Relaxed surfaces of BeZnSi2As4 (I-4)

Miller indices refer to the conventional cell with roughly a = 5.5 Å, c = 10.9 Å. A slab's termination, or an adsorbate's site, needn't be the most stable one. Unless it was free, the lattice is the bulk crystal's, which may come from another functional.

A (102) slab (24 As, 6 Be, 12 Si and 6 Zn atoms), relaxed in r2SCAN+rVV10 with the first 16 atoms held:
48
Lattice="5.4481 0 0 0 15.3274 0 0 0 23.6568" pbc="T T F"
As 4.073 3.9 10.842
As 4.017 7.594 10.82
As 4.156 15.277 10.802
Zn 2.724 1.895 10.851
Be 2.724 5.727 10.851
Si 2.724 9.559 10.851
As 4.099 11.465 10.939
Si 2.724 13.391 10.851
As 1.431 5.677 12.717
As 1.293 13.321 12.736
Si 0 3.791 12.767
Zn 0 7.622 12.767
As 1.349 9.627 12.758
Be 0 11.454 12.767
Si 0 15.286 12.767
As 1.375 1.865 12.855
As 4.076 11.461 6.646
As 4.353 7.842 6.784
As 4.216 3.739 6.879
As 4.239 15.294 6.933
Zn 3.097 5.89 7.365
Be 3.119 9.58 7.428
Si 3.124 13.311 7.469
Si 3.068 1.86 7.593
Si 5.38 7.676 8.845
Zn 5.339 11.478 8.815
As 1.213 1.851 8.924
Si 5.432 3.883 8.905
As 1.403 9.557 8.877
As 1.333 13.468 8.943
Be 0.014 15.292 8.936
As 1.36 5.772 9.012
As 4.086 11.422 14.591
As 4.046 0.042 14.68
Be 2.687 1.896 14.724
As 4.012 3.725 14.682
Si 2.735 9.471 14.68
Si 2.647 5.68 14.785
As 4.088 7.566 14.77
Zn 2.661 13.372 14.77
Be 0.362 7.574 16.137
Si 0.342 11.405 16.117
Zn 0.436 3.732 16.234
Si 0.42 15.317 16.152
As 1.49 9.484 16.695
As 1.684 1.71 16.826
As 1.518 5.803 16.79
As 1.336 13.317 16.945

A (110) slab (12 As, 3 Be, 6 Si and 3 Zn atoms), relaxed in r2SCAN+rVV10 with the first 8 atoms held:
24
Lattice="6.625 0 0 -2.1447 6.2683 0 0 0 23.6692" pbc="T T F"
As 1.166 3.853 10.822
Zn 3.313 0 10.881
As 5.597 0.783 10.939
Si -1.072 3.134 10.881
Be 0 0 12.807
As 2.137 0.769 12.847
Si 2.24 3.134 12.807
As 4.445 3.998 12.767
As 1.384 3.809 6.795
As 5.632 0.595 6.904
Zn -0.742 2.957 7.433
Si 1.438 5.937 7.485
Si 0.002 0.005 8.945
As 2.196 0.9 8.863
Be 2.21 3.195 8.89
As 4.358 3.912 9.003
As 5.545 0.795 14.672
Si 3.327 0.006 14.763
As 1.196 3.916 14.773
Zn 5.476 3.248 14.876
Be 2.563 2.97 16.229
Si -1.899 5.923 16.216
As 2.294 0.73 16.753
As 4.434 3.856 17.079

A (100) slab (16 As, 4 Be, 8 Si and 4 Zn atoms), relaxed in r2SCAN+rVV10:
32
Lattice="5.4481 0 0 0 10.7796 0 0 0 24.8628" pbc="T T F"
As 3.459 1.61 7.018
As 1.724 3.469 7.058
Si 5.375 2.541 8.353
Si 2.394 10.706 8.472
Be 2.435 4.879 8.644
Zn 0.72 8.92 8.551
As 4.195 4.13 9.632
As 1.438 6.707 9.564
As 4.097 9.566 9.719
As 1.132 1.274 9.921
Zn 2.699 2.737 11.02
Si 2.803 8.063 11.005
Si 0.047 5.454 11.062
Be 5.358 10.749 11.177
As 1.365 9.479 12.343
As 4.095 1.322 12.433
As 4.078 6.712 12.43
As 1.359 4.089 12.52
Be 2.815 5.36 13.686
Si 2.677 0.064 13.8
Zn 0.025 8.127 13.842
Si 5.369 2.674 13.858
As 1.592 6.664 14.942
As 4.076 4.176 15.143
As 3.977 9.52 15.231
As 1.286 1.317 15.299
Be 0.289 10.269 16.219
Zn 2.005 3.531 16.312
Si 0.33 5.316 16.391
Si 2.798 7.931 16.51
As 4.714 7 17.845
As 1 8.858 17.805

A (116) slab (28 As, 7 Be, 14 Si and 7 Zn atoms), relaxed in r2SCAN+rVV10 with the first 24 atoms held:
56
Lattice="7.7048 0 0 0 12.7523 0 0 0 24.1841" pbc="T T F"
As 5.72 9.843 10.226
As 0.04 3.531 10.32
As 1.985 9.771 10.26
As 3.813 3.425 10.37
Be 0 5.769 10.701
Si 3.852 5.769 10.701
Zn 1.926 12.146 10.701
Si 5.779 12.146 10.701
As 3.892 0.039 11.948
As 5.837 6.279 11.888
As 1.868 6.351 11.855
As 7.665 12.686 11.998
Si 0 2.278 12.329
Be 3.852 2.278 12.329
Si 1.926 8.654 12.329
Zn 5.779 8.654 12.329
As 1.985 2.788 13.517
As 5.72 2.86 13.483
As 3.813 9.194 13.626
As 0.04 9.3 13.577
Zn 1.926 5.163 13.958
Si 5.779 5.163 13.958
Be 0 11.539 13.958
Si 3.852 11.539 13.958
As 2.57 3.922 6.81
As 5.087 4.053 6.821
As 3.128 10.317 7.032
As 0.601 10.398 6.978
Zn 1.931 6.005 7.737
Si 5.577 6.038 7.835
Be 0.033 12.317 7.883
Si 3.647 12.343 7.915
As 5.769 0.476 8.543
As 1.773 0.731 8.568
As 7.603 6.87 8.651
As 3.797 7.166 8.726
Zn 5.755 2.961 9.009
Si 1.996 3.052 8.993
Si 0.033 9.302 9.013
Be 3.823 9.389 9.074
As 5.847 12.013 15.146
As 1.856 12.178 15.132
As 7.675 5.724 15.229
As 3.884 5.796 15.207
Zn 5.889 1.682 15.711
Si 1.84 1.781 15.677
Si 0.092 8.09 15.674
Be 3.792 8.072 15.717
Si 4.747 4.146 16.69
Be 7.023 4.115 16.669
Zn 2.529 10.464 16.734
Si 4.963 10.485 16.72
As 3.769 2.127 16.991
As 5.821 8.419 16.952
As 0.091 2.147 17.129
As 1.942 8.206 17.069

A (305) slab (32 As, 8 Be, 16 Si and 8 Zn atoms), relaxed in r2SCAN+rVV10 with the first 24 atoms held:
64
Lattice="5.4481 0 0 -2.7241 21.1415 0 0 0 24.9242" pbc="T T F"
As 4.017 7.734 10.463
Be 2.724 5.877 10.662
As 4.073 4.057 10.819
Zn 2.724 2.061 11.009
As 4.156 0.119 11.137
Si 0 19.387 11.357
As 1.375 17.477 11.619
Si 0 15.57 11.704
As 1.293 13.611 11.852
Be 0 11.754 12.051
As 1.349 9.934 12.208
Zn 0 7.938 12.398
As 1.431 5.996 12.526
Si 0 4.122 12.746
As 1.375 2.212 13.008
Si 0 0.306 13.093
As -1.431 19.488 13.241
Be 2.724 17.632 13.44
As -1.375 15.811 13.597
Zn 2.724 13.815 13.787
As -1.293 11.873 13.915
Si 2.724 9.999 14.135
As 4.099 8.09 14.397
Si 2.724 6.183 14.482
As 3.959 3.747 7.096
As 1.343 17.095 7.345
As 1.522 20.954 7.312
Si 3.113 1.79 7.843
As 1.637 13.508 7.824
Si 0.42 19.03 8.013
As 1.548 9.455 8.279
Be 0.407 15.301 8.305
As 1.56 5.687 8.605
Zn 0.404 11.608 8.591
Si -0.006 3.893 8.884
As 1.197 1.844 9.096
Si 0.409 7.605 9.1
Be -2.704 21.109 9.281
Zn 2.615 17.305 9.485
As -1.388 19.293 9.46
As -1.32 15.4 9.747
Si 2.673 13.518 9.879
As -1.352 11.639 10.235
Si 2.746 9.73 10.285
As 4.044 4.226 14.668
Be 2.681 2.419 14.862
As 4.048 0.57 14.996
As 1.364 17.781 15.257
Zn -0.077 19.737 15.255
Si 0.01 15.856 15.524
Be 0.319 8.008 15.814
As 1.387 13.961 15.803
Si -0.076 12.091 15.927
As 1.219 10.073 16.02
Zn 0.483 4.36 16.192
Si 0.416 0.654 16.466
As 1.633 6.438 16.533
Si 3.053 17.927 16.789
As 1.702 2.407 16.992
Be 3.12 14.151 17.164
Zn 2.814 10.964 17.447
As -1.384 19.883 17.443
As -1.224 16.075 17.539
As -1.047 12.497 18.034

A (121) slab (20 As, 5 Be, 10 Si and 5 Zn atoms), relaxed in r2SCAN+rVV10 with the first 15 atoms held:
40
Lattice="6.625 0 0 0.0954 10.161 0 0 0 25.5551" pbc="T T F"
As 2.344 7.995 10.789
Si 3.313 2.191 11.129
As 1.074 1.548 11.455
Si 2.24 5.821 11.723
As 6.66 5.037 12.087
Zn 1.168 9.452 12.317
As 5.508 8.705 12.56
Be 6.625 2.921 12.911
As 4.488 2.195 13.166
Si 5.553 6.552 13.505
As 3.314 5.909 13.832
Si 4.385 0.021 14.1
As 2.276 9.398 14.464
Zn 3.313 3.651 14.694
As 1.028 2.905 14.937
As 2.213 6.416 7.233
Si 4.6 6.381 7.181
As 0.881 10.051 7.642
Zn 2.95 0.512 8.137
As 6.601 3.514 8.05
Be 1.82 4.581 8.497
Si 1.168 7.91 8.719
As 5.513 7.404 9.103
Si 0.106 1.548 9.263
As 4.555 0.68 9.807
Zn 5.677 5.002 9.781
As 3.307 4.347 10.188
Be 4.464 8.686 10.566
Be 2.303 7.295 15.35
As 0.151 6.583 15.598
Si 1.094 0.822 15.975
As 5.423 0.072 16.261
Si 0.149 4.368 16.462
Zn 5.116 7.859 16.771
As 4.609 3.64 16.877
Be 4.057 1.578 17.177
As 2.958 7.355 17.631
Si 3.091 5.113 17.686
As 2.055 1.359 18.093
As 1.341 3.773 18.473

A (305) slab (64 As, 16 Be, 32 Si and 16 Zn atoms), relaxed in r2SCAN+rVV10 with the first 46 atoms held:
128
Lattice="5.4481 0 0 0 42.283 0 0 0 25.0516" pbc="T T F"
As 4.017 4.224 10.59
As 1.293 25.365 10.59
Be 2.724 2.367 10.79
Be 0 23.509 10.79
As 4.073 0.547 10.946
As 1.349 21.688 10.946
Zn 0 19.693 11.137
Zn 2.724 40.834 11.137
As 1.431 17.75 11.264
As 4.156 38.892 11.264
Si 0 15.877 11.484
Si 2.724 37.018 11.484
As 1.375 13.967 11.747
As 4.099 35.108 11.747
Si 0 12.061 11.831
Si 2.724 33.202 11.831
As 1.293 10.101 11.979
As 4.017 31.243 11.979
Be 0 8.244 12.179
Be 2.724 29.386 12.179
As 1.349 6.424 12.335
As 4.073 27.565 12.335
Zn 0 4.428 12.526
Zn 2.724 25.57 12.526
As 1.431 2.486 12.653
As 4.156 23.628 12.653
Si 0 0.612 12.873
Si 2.724 21.754 12.873
As 4.099 19.844 13.136
As 1.375 40.985 13.136
Si 2.724 17.938 13.22
Si 0 39.079 13.22
As 4.017 15.978 13.368
As 1.293 37.12 13.368
Be 2.724 14.122 13.567
Be 0 35.263 13.567
As 4.073 12.301 13.724
As 1.349 33.443 13.724
Zn 2.724 10.306 13.915
Zn 0 31.447 13.915
As 4.156 8.363 14.042
As 1.431 29.505 14.042
Si 2.724 6.489 14.262
Si 0 27.631 14.262
As 4.099 4.58 14.525
As 1.375 25.721 14.525
As 4.281 0.156 7.057
As 1.238 21.362 7.226
As 1.513 17.429 7.426
As 4.255 38.634 7.392
As 1.347 13.572 7.485
As 4.087 34.77 7.475
Zn 3.538 2.502 7.69
As 4.356 31.158 7.948
Si 3.111 40.612 7.894
As 1.586 9.973 7.967
Si 0.385 19.398 7.974
Si 0.412 15.501 8.137
Si 3.136 36.701 8.108
As 1.382 5.853 8.267
Be 0.392 11.774 8.444
As 4.273 27.092 8.401
Be 3.136 32.959 8.431
Si 5.272 4.015 8.593
Zn 0.342 8.024 8.65
As 4.285 23.315 8.735
Zn 3.126 29.247 8.71
Si 0.079 0.37 9.05
As 1.431 2.288 8.957
Si 2.718 21.525 9.019
As 3.917 19.47 9.223
Si 3.132 25.241 9.22
As 1.247 40.614 9.214
Be 2.736 17.59 9.401
Be 0.023 38.75 9.398
Zn 2.626 13.773 9.622
As 4.057 15.776 9.586
Zn 5.349 34.948 9.629
As 1.341 36.939 9.572
As 4.116 11.856 9.881
As 1.407 33.037 9.871
Si 2.664 9.953 10.001
Si 5.397 31.155 10.005
Si 2.626 6.112 10.32
As 4.038 8.038 10.322
Si 0.021 27.363 10.41
As 1.372 29.274 10.357
Si 2.661 2.677 14.717
Si 5.398 23.803 14.698
As 4.018 0.718 14.794
As 1.306 21.847 14.805
Be 5.411 20.024 15.004
Be 2.682 41.189 15
As 1.328 18.171 15.125
As 4.051 39.34 15.12
As 1.329 14.214 15.408
Zn 5.377 16.198 15.381
As 4.094 35.413 15.379
Zn 2.649 37.366 15.391
Si 5.374 12.322 15.674
Si 2.733 33.492 15.659
As 1.177 10.386 15.917
As 4.112 31.591 15.928
Be 0.353 4.583 16.017
Be 3.028 25.636 15.962
Si 5.258 8.447 16.063
As 3.948 27.699 16.148
Si 2.652 29.721 16.054
Zn 0.433 0.866 16.334
As 1.56 6.818 16.343
Zn 3.191 21.917 16.343
Si 3.146 18.184 16.596
Si 0.428 39.442 16.583
As 1.577 2.942 16.747
As 4.295 24.036 16.722
Si 0.343 35.57 16.908
Si 2.985 14.264 16.974
As 4.42 19.958 17.126
As 1.693 41.207 17.118
Be 2.921 10.393 17.176
Be 0.4 31.788 17.288
As 4.053 16.241 17.56
Zn 0.092 28.6 17.572
As 1.341 37.531 17.57
As 3.47 8.239 17.661
As 4.094 12.331 17.673
As 1.501 33.711 17.671
As 1.68 30.133 18.158

A (103) slab (32 As, 8 Be, 16 Si and 8 Zn atoms), relaxed in r2SCAN+rVV10 with the first 22 atoms held:
64
Lattice="10.1615 0 0 2.9211 10.4974 0 0 0 25.9383" pbc="T T F"
As 7.125 5.014 11.04
As 8.586 10.263 11.04
Zn 7.877 0.636 11.469
Zn 9.338 5.884 11.469
As 10.872 4.057 11.853
As 12.332 9.306 11.853
Be 2.797 4.877 12.219
Be 4.257 10.126 12.219
As 4.22 3.139 12.555
As 5.68 8.388 12.555
Si 6.417 3.87 12.969
Si 7.877 9.118 12.969
As 7.832 2.048 13.429
As 9.293 7.297 13.429
Si 10.037 2.862 13.719
Si 11.498 8.111 13.719
As 1.283 0.985 14.04
As 2.743 6.233 14.04
Zn 3.496 1.855 14.469
Zn 4.956 7.104 14.469
As 5.03 0.028 14.852
As 6.49 5.277 14.852
As 9.398 9.896 7.222
As 7.521 5.539 7.63
Si 4.573 0.632 7.715
As 11.203 3.801 7.871
As 2.913 9.118 7.887
Si 8.448 0.195 8.177
Si 9.715 5.561 8.34
Zn 5.304 9.925 8.328
Zn 3.204 4.391 8.745
As 6.739 7.715 8.712
As 4.999 2.727 8.775
Be 7.038 3.791 9.166
Be 8.604 8.893 9.234
As 8.518 2.059 9.522
As 10.182 7.359 9.647
Si 10.784 2.66 9.938
Si 2.276 7.989 9.909
As 2.047 0.787 10.38
As 3.574 6.091 10.392
Si 5.79 6.899 10.714
Si 4.231 1.648 10.765
Be 7.125 0.833 15.224
Be 8.542 6.087 15.229
As 10.033 4.402 15.568
As 11.444 9.595 15.557
Si 2.055 5.236 16.096
Si 3.471 10.435 16.055
As 4.859 8.587 16.334
As 3.521 3.382 16.465
Si 7.078 9.217 16.686
Si 5.748 4.169 16.791
As 7.133 2.196 17.127
Zn 9.508 2.691 17.17
As 8.173 7.181 17.168
Zn 10.584 8.336 17.578
Be 2.829 1.702 17.714
Be 4.297 6.996 17.712
As 2.109 6.523 18.03
Si 6.465 0.168 18.092
As 0.734 1.035 18.083
As 6.217 5.925 18.353
As 4.201 0.138 18.555

A (101) slab (24 As, 6 Be, 12 Si and 6 Zn atoms), relaxed in r2SCAN+rVV10 with the first 22 atoms held:
48
Lattice="6.625 0 0 -2.1447 9.9326 0 0 0 28.5272" pbc="T T F"
Be 4.385 1.01 11.261
Be 0 5.977 11.261
As 2.248 0.495 11.832
As 4.488 5.461 11.832
Zn 1.072 2.505 12.477
Zn 3.313 7.471 12.477
As 5.412 1.965 13.048
As 1.028 6.931 13.048
Si 4.385 3.999 13.692
Si 0 8.965 13.692
As 2.18 3.485 14.387
As 4.42 8.451 14.387
Si 5.457 0.527 14.908
Si 1.072 5.493 14.908
As 3.218 0.119 15.502
As 5.459 5.085 15.502
Be 2.145 2.021 16.124
Be 4.385 6.987 16.124
As 0.008 1.505 16.695
As 2.248 6.471 16.695
Zn 5.457 3.515 17.339
Zn 1.072 8.481 17.339
As 3.156 9.612 7.043
Zn 3.394 1.032 7.847
As 0.739 1.018 8.095
As 3.267 5.86 8.073
Zn -0.922 5.63 8.186
Si -0.204 3.293 8.747
Si 2.543 8.024 8.796
As 0.203 7.503 9.35
As 4.301 2.511 9.57
Si 3.211 4.548 10.03
Si -1.053 9.459 10.006
As 1.007 4.058 10.672
As 3.383 9.053 10.715
As -1.207 7.922 17.763
As 3.095 2.887 17.924
Si 2.064 4.936 18.522
Si -2.045 9.931 18.548
As 2.373 9.527 19.219
As -0.154 4.571 19.441
Si -1.183 6.684 19.703
Si 3.387 1.573 19.945
Be 4.303 3.642 20.076
As 3.272 5.841 20.395
Be 1.866 7.768 20.447
As 1.275 0.512 20.61
As -0.166 8.097 21.319

A (114) slab (20 As, 5 Be, 10 Si and 5 Zn atoms), relaxed in r2SCAN+rVV10 with the first 16 atoms held:
40
Lattice="7.7048 0 0 3.8524 9.4029 0 0 0 23.877" pbc="T T F"
As 9.573 7.019 10.214
As 5.837 6.954 10.259
Zn 5.779 9.369 10.282
Si 9.631 9.369 10.282
As 3.892 0.819 11.399
Be 3.852 3.089 11.386
Si 7.705 3.089 11.386
As 7.665 0.723 11.466
As 5.72 3.862 12.422
As 1.985 3.797 12.467
Si 5.779 6.213 12.491
Zn 9.631 6.213 12.491
As 3.892 7.065 13.607
Be 3.852 9.336 13.595
Si 7.705 9.336 13.595
As 7.665 6.969 13.674
As 6.962 6.923 7.022
As 4.444 7.009 6.953
Be 3.934 9.073 7.497
Si 7.413 9.083 7.558
Si 1.896 3.429 7.755
As 5.742 0.602 7.954
As 1.762 1.022 7.96
Zn 5.694 2.98 8.473
Si 3.895 6.272 9.15
As 7.746 3.975 9.166
Be 7.645 6.243 9.173
As 3.672 3.914 9.277
As 5.853 0.516 14.71
As 1.845 0.698 14.68
Si 1.944 3.078 14.748
Zn 5.588 2.943 14.827
As 7.625 4.087 15.355
Si 3.943 6.12 15.815
Be 7.618 6.256 15.865
As 3.722 3.772 16.06
Zn 6.411 8.643 16.521
Si 8.819 8.629 16.476
As 9.687 6.643 17.072
As 5.763 6.487 17.233

A (233) slab (32 As, 8 Be, 16 Si and 8 Zn atoms), relaxed in r2SCAN+rVV10 with the first 25 atoms held:
64
Lattice="10.1615 0 0 4.2571 11.3031 0 0 0 24.8408" pbc="T T F"
As 12.244 7.641 10.359
Be 11.498 9.777 10.558
As 8.541 6.319 10.756
Si 7.877 8.571 10.906
As 5.062 5.139 11.149
Si 4.257 7.364 11.255
As 11.567 3.879 11.361
Zn 10.798 6.157 11.603
As 7.924 2.815 11.752
Be 7.178 4.951 11.951
As 4.222 1.493 12.149
Si 3.558 3.744 12.299
As 0.743 0.313 12.542
Si 10.099 2.538 12.648
As 11.505 10.356 12.754
Zn 6.479 1.331 12.996
As 7.862 9.292 13.145
Be 2.859 0.124 13.344
As 4.16 7.969 13.542
Si 13.657 10.221 13.692
As 10.842 6.79 13.934
Si 10.037 9.014 14.04
As 7.185 5.53 14.147
Zn 6.417 7.808 14.389
As 3.543 4.465 14.538
As 3.878 8.294 6.882
As 10.514 6.671 7.022
As 6.981 6.118 7.074
Si 14.074 10.584 7.497
Zn 9.767 8.675 7.92
Be 5.729 7.635 8
Zn 5.653 4.437 8.117
As 9.634 3.448 8.218
Si 12.604 6.918 8.187
As 6.041 2.062 8.37
Si 8.815 5.655 8.442
As 3.334 4.772 8.711
As 2.242 1.193 8.903
Be 1.56 3.307 9.195
As 12.889 11.13 9.431
Si 8.121 2.141 9.474
Si 4.401 1.04 9.754
As 9.373 10.037 9.785
As 5.752 8.687 9.978
Zn 5.087 11.034 10.17
Be 2.801 6.615 14.804
As 9.975 3.165 14.969
Si 9.268 5.434 15.151
As 6.389 1.889 15.401
Zn 2.131 2.788 15.427
Si 5.784 4.175 15.431
As 2.891 0.577 15.586
Be 8.529 1.641 15.657
As 13.636 10.928 15.956
As 9.962 9.537 16.35
Si 4.957 0.511 16.739
Zn 12.335 9.049 16.724
As 6.352 8.72 16.787
Be 8.399 8.046 16.925
As 2.753 6.776 17.132
Si 5.574 10.958 17.138
Si 5.003 6.954 17.182
As 8.695 5.899 17.405
As 6.311 5.057 17.614

A (103) slab (16 As, 4 Be, 8 Si and 4 Zn atoms), relaxed in r2SCAN+rVV10 with the first 12 atoms held:
32
Lattice="5.4481 0 0 -2.7241 9.7895 0 0 0 25.5239" pbc="T T F"
Si 2.724 3.661 10.719
As -1.293 5.52 11.04
Zn 2.724 7.419 11.469
As -1.375 9.386 11.853
Be 0 1.387 12.219
As 1.293 3.224 12.555
Si 0 5.145 12.969
As 1.375 6.996 13.429
Si 0 8.902 13.719
As 4.156 0.972 14.04
Zn 2.724 2.871 14.469
As 4.073 4.838 14.852
As -1.151 6.375 7.225
Si 3.615 4.198 7.697
As 1.362 0.331 7.896
Si 3.025 8.077 8.211
Zn -0.091 2.332 8.419
As 1.513 4.187 8.775
Be 0.045 5.898 9.198
As 1.183 7.802 9.551
Si 2.63 0.002 9.908
As 4.103 1.771 10.412
Be 2.751 6.601 15.219
As -1.381 8.437 15.638
Si -0.067 0.583 16.071
As 1.243 2.497 16.394
Si -0.078 4.447 16.756
As 1.718 5.979 17.142
Zn 0.515 8.235 17.305
Be 3.008 2.392 17.681
As 4.206 0.501 18.066
As 3.537 4.506 18.343
